Relaxed structures from a DFT study of the aqueous cleavage of the Si-C bond of SiF3-CH3 (a cluster model of a low-k organosilicate) by F⁻ with NH4⁺; 3 further explicit waters, its parts already together

They can include metastable forms and fragments. Learned potentials proposed many of the starting structures.

The reactants' complex (1 C, 4 F, 13 H, 1 N, 3 O and 1 Si atoms, singlet), relaxed in B3LYP-D4 in a continuum of water:
23
pbc="F F F"
F -1.088 0.728 1.195
Si -1.627 -0.775 1.121
F -0.58 -1.68 1.921
F -2.914 -0.755 2.084
C -2.085 -1.363 -0.535
F 1.056 -0.663 -0.355
N 1.892 1.149 1.32
O 1.046 -3.243 -0.709
O 0.172 1.162 -1.97
O 0.647 3.21 -0.21
H -2.861 -0.703 -0.955
H -1.214 -1.369 -1.202
H -2.496 -2.383 -0.462
H 2.912 1.203 1.395
H 1.602 0.337 0.69
H 1.495 1.032 2.257
H 1.522 2.023 0.887
H 0.117 -3.478 -0.844
H 1.037 -2.257 -0.574
H 0.484 0.414 -1.386
H -0.771 0.995 -2.113
H 1.213 3.87 -0.638
H 0.44 2.546 -0.917

The products' complex (1 C, 4 F, 13 H, 1 N, 3 O and 1 Si atoms, singlet), relaxed in B3LYP-D4 in a continuum of water:
23
pbc="F F F"
F 0.995 -1.168 1.407
Si 2.135 0.024 1.068
F 3.253 1.252 0.752
F 3.197 -0.687 2.086
C -0.511 1.837 -1.37
F 1.132 1.142 1.749
N -0.253 -1.731 -1.431
O 2.049 -0.392 -0.543
O -1.577 0.544 2.283
O -2.397 -1.12 0.26
H -1.264 2.612 -1.574
H -0.377 1.21 -2.263
H 0.446 2.313 -1.111
H -0.082 -2.742 -1.423
H 0.615 -1.229 -1.136
H -1.045 -1.505 -0.777
H -0.637 0.756 2.129
H 2.58 0.151 -1.144
H -0.506 -1.446 -2.383
H -0.843 1.211 -0.531
H -2.032 1.4 2.263
H -2.757 -1.909 0.692
H -2.12 -0.524 1

An intermediate (1 C, 4 F, 13 H, 1 N, 3 O and 1 Si atoms, singlet), relaxed in B3LYP-D4 in a continuum of water:
23
pbc="F F F"
F 0.559 -0.021 -1.636
Si -0.209 1.239 -0.894
F -1.714 0.537 -1.396
F 1.336 1.76 -0.299
C -0.504 2.857 -1.757
F -0.661 0.968 0.665
N -0.72 -1.83 1.76
O 2.854 0.327 1.444
O 1.688 -1.901 0.316
O -2.741 -1.667 -0.196
H -1.464 2.898 -2.29
H -0.472 3.677 -1.021
H 0.31 3.045 -2.476
H 0.2 -1.892 1.255
H -0.823 -2.625 2.399
H -0.752 -0.957 2.297
H -1.498 -1.83 1.058
H 2.37 0.929 0.838
H 3.792 0.467 1.244
H 1.401 -1.512 -0.528
H 2.196 -1.171 0.747
H -2.741 -2.403 -0.827
H -2.407 -0.895 -0.702

An intermediate (1 C, 4 F, 13 H, 1 N, 3 O and 1 Si atoms, singlet), relaxed in B3LYP-D4 in a continuum of water:
23
pbc="F F F"
F -1.558 0.597 1.033
Si 0.038 1.297 0.946
F -0.104 1.022 -0.758
F -0.565 2.864 0.76
C 0.259 1.349 2.831
F 1.664 1.731 0.649
N -2.179 -1.071 -1.072
O 1.476 0.149 -2.741
O 0.509 -1.984 -1.364
O 0.673 -0.655 0.971
H 0.634 2.34 3.134
H 0.987 0.606 3.196
H -0.688 1.175 3.366
H -2.046 -0.416 -0.271
H -1.267 -1.533 -1.27
H -2.889 -1.775 -0.844
H -2.481 -0.543 -1.898
H 1.008 0.632 -2.024
H 2.414 0.359 -2.619
H 0.975 -1.376 -1.992
H 0.901 -2.863 -1.476
H 1.571 -0.741 1.329
H 0.666 -1.164 0.113

An intermediate (1 C, 4 F, 13 H, 1 N, 3 O and 1 Si atoms, singlet), relaxed in B3LYP-D4 in a continuum of water:
23
pbc="F F F"
F 0.463 -2.411 2.513
Si 0.762 -1.14 1.401
F 0.963 0.301 0.359
F 1.329 -0.207 2.634
C 1.972 -2.084 0.346
F -2.548 1.14 -1.87
N 0.046 0.247 -2.257
O -0.883 -1.034 1.039
O -0.089 2.746 0.959
O -2.253 1.193 0.474
H 2.123 -3.118 0.684
H 2.947 -1.57 0.343
H 1.621 -2.105 -0.699
H 0.444 0.266 -1.295
H -1.782 0.342 0.7
H 0.075 -0.713 -2.62
H 0.598 0.853 -2.873
H -0.942 0.581 -2.226
H -1.42 -1.697 1.498
H 0.45 1.953 0.755
H 0.133 3.389 0.267
H -2.438 1.176 -0.791
H -1.57 1.892 0.659
